Relaxed structures from a DFT study of the Σ9 (221)[1-10] symmetric tilt grain boundary in fcc Al

They can include metastable forms and reference structures, such as a clean host or a free molecule. Learned potentials proposed many of the starting structures, and made any amorphous part.

One form of the boundary (Al40), relaxed in r2SCAN:
{"group": "Pnma", "cell": {"a": 27.466, "b": 2.825, "c": 8.474}, "sites": [["Al", "4c", 0.0123, 0.25, 0.3614], ["Al", "4c", 0.0365, 0.75, 0.0843], ["Al", "4c", 0.0606, 0.25, 0.8035], ["Al", "4c", 0.0852, 0.75, 0.527], ["Al", "4c", 0.11, 0.25, 0.2516], ["Al", "4c", 0.1318, 0.75, 0.9711], ["Al", "4c", 0.1585, 0.25, 0.6922], ["Al", "4c", 0.1847, 0.75, 0.4201], ["Al", "4c", 0.205, 0.25, 0.1332], ["Al", "4c", 0.2282, 0.75, 0.8639]]}

One form of the boundary (Al42), relaxed in r2SCAN:
{"group": "Pbam", "cell": {"a": 8.474, "b": 29.01, "c": 2.825}, "sites": [["Al", "2d", 0, 0.5, 0.5], ["Al", "4g", 0, 0.2121, 0], ["Al", "4g", 0.0538, 0.3391, 0], ["Al", "4g", 0.1099, 0.1161, 0], ["Al", "4g", 0.1669, 0.4305, 0], ["Al", "4g", 0.2208, 0.0228, 0], ["Al", "4h", 0.0552, 0.9536, 0.5], ["Al", "4h", 0.1116, 0.5908, 0.5], ["Al", "4h", 0.164, 0.8613, 0.5], ["Al", "4h", 0.2134, 0.2718, 0.5], ["Al", "4h", 0.2181, 0.682, 0.5]]}

One form of the boundary (Al42), relaxed in r2SCAN:
{"group": "Pbam", "cell": {"a": 8.474, "b": 29.019, "c": 2.825}, "sites": [["Al", "2c", 0, 0.5, 0], ["Al", "4g", 0.0553, 0.0464, 0], ["Al", "4g", 0.1118, 0.4093, 0], ["Al", "4g", 0.1642, 0.1387, 0], ["Al", "4g", 0.2132, 0.7282, 0], ["Al", "4g", 0.2182, 0.3179, 0], ["Al", "4h", 0.0001, 0.2122, 0.5], ["Al", "4h", 0.0539, 0.6608, 0.5], ["Al", "4h", 0.11, 0.8838, 0.5], ["Al", "4h", 0.1669, 0.5695, 0.5], ["Al", "4h", 0.2209, 0.9772, 0.5]]}

One form of the boundary (Al44), relaxed in r2SCAN:
{"group": "Pnma", "cell": {"a": 8.474, "b": 2.825, "c": 30.362}, "sites": [["Al", "4c", 0.0266, 0.75, 0.5776], ["Al", "4c", 0.0307, 0.25, 0.1219], ["Al", "4c", 0.072, 0.25, 0.7292], ["Al", "4c", 0.0819, 0.75, 0.9669], ["Al", "4c", 0.0873, 0.25, 0.3352], ["Al", "4c", 0.1385, 0.75, 0.4895], ["Al", "4c", 0.1405, 0.25, 0.8151], ["Al", "4c", 0.1415, 0.25, 0.2138], ["Al", "4c", 0.195, 0.75, 0.0553], ["Al", "4c", 0.1954, 0.25, 0.6436], ["Al", "4c", 0.2483, 0.25, 0.9023]]}

One form of the boundary (Al42), relaxed in r2SCAN:
{"group": "Pbam", "cell": {"a": 8.474, "b": 29.01, "c": 2.825}, "sites": [["Al", "2c", 0, 0.5, 0], ["Al", "4g", 0.0552, 0.0464, 0], ["Al", "4g", 0.1116, 0.4092, 0], ["Al", "4g", 0.164, 0.1387, 0], ["Al", "4g", 0.2134, 0.7282, 0], ["Al", "4g", 0.2181, 0.318, 0], ["Al", "4h", 0, 0.7879, 0.5], ["Al", "4h", 0.0537, 0.6609, 0.5], ["Al", "4h", 0.1099, 0.8839, 0.5], ["Al", "4h", 0.1669, 0.5695, 0.5], ["Al", "4h", 0.2208, 0.9772, 0.5]]}

The boundary's supercell (Al160), relaxed in r2SCAN:
160
Lattice="5.6493 8.4739 0 -5.6493 8.4739 0 0 0 27.4656" pbc="T T T"
Al -1.412 4.205 0.207
Al 1.413 4.205 0.206
Al -1.412 12.679 0.207
Al 1.412 12.679 0.208
Al -2.825 6.574 0.805
Al 0 6.573 0.805
Al 2.825 6.573 0.806
Al 0.001 15.047 0.805
Al -4.236 8.939 1.546
Al -1.412 8.938 1.546
Al 1.413 8.938 1.547
Al 4.238 8.939 1.546
Al 0 2.766 2.261
Al -2.825 11.24 2.259
Al 0 11.24 2.261
Al 2.825 11.24 2.261
Al -1.413 5.197 2.821
Al 1.412 5.197 2.822
Al -1.411 13.671 2.822
Al 1.413 13.671 2.822
Al -2.824 7.471 3.436
Al 0 7.471 3.436
Al 2.825 7.471 3.436
Al 0.001 15.945 3.436
Al -1.414 3.233 4.648
Al 1.413 3.232 4.648
Al -1.413 11.706 4.648
Al 1.411 11.707 4.647
Al -0.001 0.958 5.265
Al -2.825 9.432 5.265
Al -0.001 9.433 5.264
Al 2.824 9.432 5.264
Al -4.237 7 5.822
Al -1.413 7 5.822
Al 1.412 7.001 5.823
Al 4.236 7 5.822
Al -2.825 4.699 6.539
Al 0 4.699 6.539
Al 2.824 4.698 6.539
Al 0 13.173 6.538
Al -1.414 2.334 7.28
Al 1.412 2.333 7.28
Al -1.413 10.807 7.28
Al 1.412 10.807 7.28
Al -2.826 8.439 7.878
Al -0.001 8.439 7.878
Al 2.824 8.439 7.877
Al -0.001 16.912 7.878
Al -1.413 6.102 8.562
Al 1.412 6.102 8.561
Al -1.412 14.576 8.561
Al 1.412 14.576 8.561
Al -0.001 3.764 9.243
Al -2.825 12.238 9.243
Al 0 12.239 9.243
Al 2.825 12.238 9.243
Al -4.237 9.865 9.905
Al -1.413 9.865 9.904
Al 1.412 9.865 9.904
Al 4.236 9.865 9.905
Al -2.825 7.526 10.572
Al -0.001 7.526 10.572
Al 2.824 7.526 10.571
Al -0.001 16 10.572
Al -1.412 5.181 11.247
Al 1.411 5.181 11.247
Al -1.413 13.655 11.247
Al 1.411 13.655 11.247
Al 0 2.843 11.914
Al -2.825 11.316 11.914
Al 0 11.317 11.913
Al 2.825 11.317 11.914
Al -4.237 8.943 12.576
Al -1.413 8.944 12.576
Al 1.412 8.944 12.575
Al 4.237 8.943 12.575
Al -2.825 6.606 13.257
Al 0 6.606 13.257
Al 2.824 6.606 13.256
Al 0 15.079 13.256
Al -1.412 4.269 13.94
Al 1.412 4.269 13.94
Al -1.413 12.743 13.939
Al 1.412 12.743 13.94
Al -0.001 1.9 14.538
Al -2.825 10.375 14.539
Al 0 10.375 14.538
Al 2.825 10.374 14.537
Al -4.238 8.009 15.279
Al -1.413 8.01 15.28
Al 1.412 8.01 15.279
Al 4.236 8.009 15.278
Al -2.825 5.708 15.994
Al 0 5.708 15.994
Al 2.825 5.708 15.992
Al 0 14.182 15.993
Al -1.413 3.277 16.555
Al 1.411 3.277 16.555
Al -1.412 11.751 16.555
Al 1.413 11.751 16.554
Al -0.001 1.003 17.169
Al -2.825 9.476 17.169
Al 0 9.477 17.169
Al 2.824 9.476 17.169
Al -1.411 5.241 18.38
Al 1.413 5.242 18.38
Al -1.413 13.715 18.381
Al 1.414 13.715 18.381
Al -2.824 7.516 18.997
Al 0.001 7.515 18.997
Al 2.825 7.516 18.998
Al 0.001 15.99 18.998
Al -4.236 9.948 19.555
Al -1.412 9.947 19.556
Al 1.413 9.947 19.555
Al 4.237 9.948 19.555
Al 0 3.775 20.271
Al -2.824 12.25 20.271
Al 0 12.249 20.272
Al 2.825 12.249 20.272
Al -1.412 6.141 21.013
Al 1.413 6.14 21.013
Al -1.412 14.614 21.013
Al 1.414 14.614 21.013
Al 0.001 0.035 21.611
Al -2.824 8.509 21.61
Al 0.001 8.509 21.611
Al 2.826 8.509 21.611
Al -1.412 2.372 22.294
Al 1.412 2.371 22.294
Al -1.412 10.846 22.294
Al 1.413 10.846 22.295
Al -2.825 4.71 22.976
Al 0 4.709 22.976
Al 2.825 4.71 22.975
Al 0.001 13.184 22.976
Al -4.236 7.083 23.637
Al -1.412 7.083 23.637
Al 1.413 7.083 23.637
Al 4.237 7.083 23.637
Al 0.001 0.948 24.304
Al -2.824 9.422 24.303
Al 0.001 9.422 24.305
Al 2.825 9.421 24.304
Al -1.411 3.293 24.98
Al 1.413 3.293 24.98
Al -1.411 11.767 24.98
Al 1.412 11.767 24.98
Al -2.825 5.631 25.646
Al 0 5.631 25.646
Al 2.825 5.632 25.646
Al 0 14.105 25.647
Al -4.237 8.005 26.308
Al -1.412 8.004 26.308
Al 1.413 8.004 26.309
Al 4.237 8.005 26.309
Al 0 1.869 26.989
Al -2.824 10.342 26.989
Al 0 10.342 26.99
Al 2.825 10.342 26.989

The boundary's supercell (Al158), relaxed in r2SCAN:
158
Lattice="5.6493 8.4739 0 -5.6493 8.4739 0 0 0 27.4656" pbc="T T T"
Al -1.413 4.215 0.206
Al 1.41 4.212 0.207
Al -1.412 12.682 0.208
Al 1.413 12.681 0.211
Al -2.825 6.582 0.823
Al 0.003 6.586 0.813
Al 2.819 6.578 0.806
Al 0.001 15.047 0.816
Al 1.416 8.945 1.544
Al 4.236 8.941 1.549
Al -4.241 8.943 1.551
Al -1.411 8.947 1.552
Al 0 2.777 2.256
Al -2.824 11.246 2.268
Al 0 11.248 2.268
Al 2.826 11.252 2.259
Al -1.411 5.216 2.845
Al 1.407 5.2 2.833
Al -1.413 13.65 2.838
Al 1.417 13.675 2.837
Al 2.83 7.461 3.441
Al -0.007 15.935 3.444
Al -2.83 7.498 3.462
Al 0.009 7.499 3.46
Al -1.409 3.22 4.64
Al 1.424 3.217 4.648
Al 1.403 11.696 4.649
Al -1.412 11.675 4.699
Al 0.011 0.947 5.266
Al -2.794 9.436 5.327
Al -0.031 9.44 5.327
Al 2.819 9.424 5.263
Al -4.244 6.98 5.825
Al -1.411 6.978 5.821
Al 1.422 6.98 5.822
Al 4.239 7.002 5.829
Al -2.823 4.688 6.531
Al 0.001 4.688 6.53
Al 2.843 4.671 6.557
Al -0.013 13.144 6.557
Al -1.412 2.336 7.276
Al 1.459 2.333 7.282
Al 1.37 10.807 7.279
Al -2.802 8.472 7.879
Al -0.02 8.472 7.875
Al 2.829 8.452 7.878
Al -0.002 16.926 7.882
Al -1.413 6.107 8.545
Al 1.408 6.123 8.547
Al 1.419 14.596 8.549
Al -1.409 14.588 8.554
Al 0.004 3.77 9.231
Al -2.801 12.227 9.199
Al -0.021 12.226 9.198
Al 2.824 12.243 9.23
Al -1.412 9.889 9.84
Al -4.233 9.871 9.901
Al 1.41 9.871 9.899
Al 4.239 9.87 9.902
Al -2.823 7.529 10.56
Al -0.001 7.529 10.559
Al 2.828 7.531 10.561
Al 0 16.005 10.562
Al -1.412 5.18 11.238
Al 1.421 5.173 11.224
Al 1.406 13.646 11.225
Al -1.41 13.657 11.234
Al 0.001 2.839 11.913
Al -2.824 11.312 11.906
Al 0.004 11.312 11.909
Al 2.824 11.312 11.916
Al -4.237 8.939 12.577
Al -1.412 8.945 12.552
Al 1.413 8.937 12.579
Al 4.238 8.941 12.578
Al -2.826 6.602 13.249
Al 0.001 6.602 13.252
Al 2.826 6.598 13.254
Al 0.002 15.071 13.252
Al -1.413 4.267 13.944
Al 1.412 4.266 13.941
Al -1.41 12.736 13.94
Al 1.413 12.733 13.938
Al -0.001 1.901 14.548
Al -2.819 10.37 14.539
Al -0.003 10.362 14.546
Al 2.825 10.366 14.556
Al -4.236 8.007 15.282
Al -1.416 8.003 15.277
Al 1.411 8.001 15.285
Al 4.241 8.005 15.284
Al -2.826 5.696 15.991
Al 0 5.7 16.001
Al 2.824 5.702 16.001
Al 0 14.171 15.989
Al -1.417 3.273 16.57
Al 1.413 3.297 16.571
Al -1.407 11.748 16.565
Al 1.411 11.732 16.577
Al 0.007 1.013 17.177
Al -0.009 9.449 17.193
Al 2.83 9.45 17.195
Al -2.83 9.486 17.174
Al -1.403 5.252 18.382
Al 1.412 5.273 18.432
Al -1.424 13.731 18.381
Al 1.409 13.728 18.372
Al -2.819 7.524 18.996
Al -0.011 16.001 18.998
Al 0.031 7.508 19.059
Al 2.794 7.512 19.06
Al -4.239 9.946 19.562
Al -1.422 9.968 19.555
Al 1.411 9.97 19.553
Al 4.244 9.968 19.558
Al 0.013 3.804 20.289
Al -2.843 12.277 20.289
Al -0.001 12.26 20.263
Al 2.823 12.259 20.264
Al -1.37 6.141 21.012
Al -1.459 14.614 21.015
Al 1.412 14.612 21.009
Al 0.002 0.022 21.615
Al -2.829 8.496 21.611
Al 0.02 8.476 21.608
Al 2.802 8.476 21.612
Al -1.419 2.352 22.282
Al 1.409 2.36 22.287
Al -1.408 10.825 22.28
Al 1.413 10.841 22.278
Al 0.021 4.722 22.931
Al 2.801 4.721 22.931
Al -2.824 4.705 22.963
Al -0.004 13.178 22.964
Al -4.239 7.078 23.634
Al -1.41 7.077 23.632
Al 1.412 7.058 23.572
Al 4.233 7.077 23.634
Al 0 0.943 24.295
Al -2.828 9.417 24.294
Al 0.001 9.419 24.292
Al 2.823 9.419 24.293
Al -1.406 3.302 24.957
Al 1.41 3.291 24.967
Al -1.421 11.775 24.957
Al 1.412 11.768 24.97
Al -2.824 5.636 25.649
Al -0.004 5.636 25.642
Al 2.824 5.636 25.639
Al -0.001 14.109 25.646
Al -4.238 8.007 26.311
Al -1.413 8.011 26.312
Al 1.412 8.002 26.285
Al 4.237 8.009 26.31
Al -0.002 1.877 26.985
Al -2.826 10.35 26.987
Al -0.001 10.346 26.985
Al 2.826 10.345 26.982

The cleaved cell (Al40), relaxed in r2SCAN with forces of up to 0.15 eV/Å left:
40
Lattice="2.8246 0 0 0 8.4739 0 0 0 40.4656" pbc="T T F"
Al 1.41 3.217 7.236
Al 2.822 0.909 7.854
Al 1.41 7.085 8.484
Al 2.822 4.77 9.092
Al 1.41 2.387 9.848
Al 2.822 0.029 10.5
Al 1.41 6.142 11.13
Al 2.822 3.795 11.771
Al 1.41 1.44 12.456
Al 2.822 7.543 13.093
Al 1.41 5.187 13.759
Al 2.822 2.849 14.442
Al 1.41 0.472 15.078
Al 2.822 6.6 15.736
Al 1.41 4.263 16.398
Al 2.822 1.876 16.996
Al 1.41 7.976 17.733
Al 2.822 5.669 18.445
Al 1.41 3.232 18.997
Al 2.822 0.945 19.64
Al 1.41 5.182 20.825
Al 2.822 7.469 21.468
Al 1.41 1.432 22.021
Al 2.822 3.739 22.733
Al 1.41 6.113 23.469
Al 2.822 0.026 24.068
Al 1.41 2.363 24.73
Al 2.822 4.709 25.388
Al 1.41 7.086 26.024
Al 2.822 0.95 26.707
Al 1.41 3.306 27.373
Al 2.822 5.677 28.009
Al 1.41 8.032 28.694
Al 2.822 1.905 29.336
Al 1.41 4.266 29.966
Al 2.822 6.624 30.618
Al 1.41 0.533 31.374
Al 2.822 2.848 31.982
Al 1.41 5.146 32.612
Al 2.822 7.454 33.23
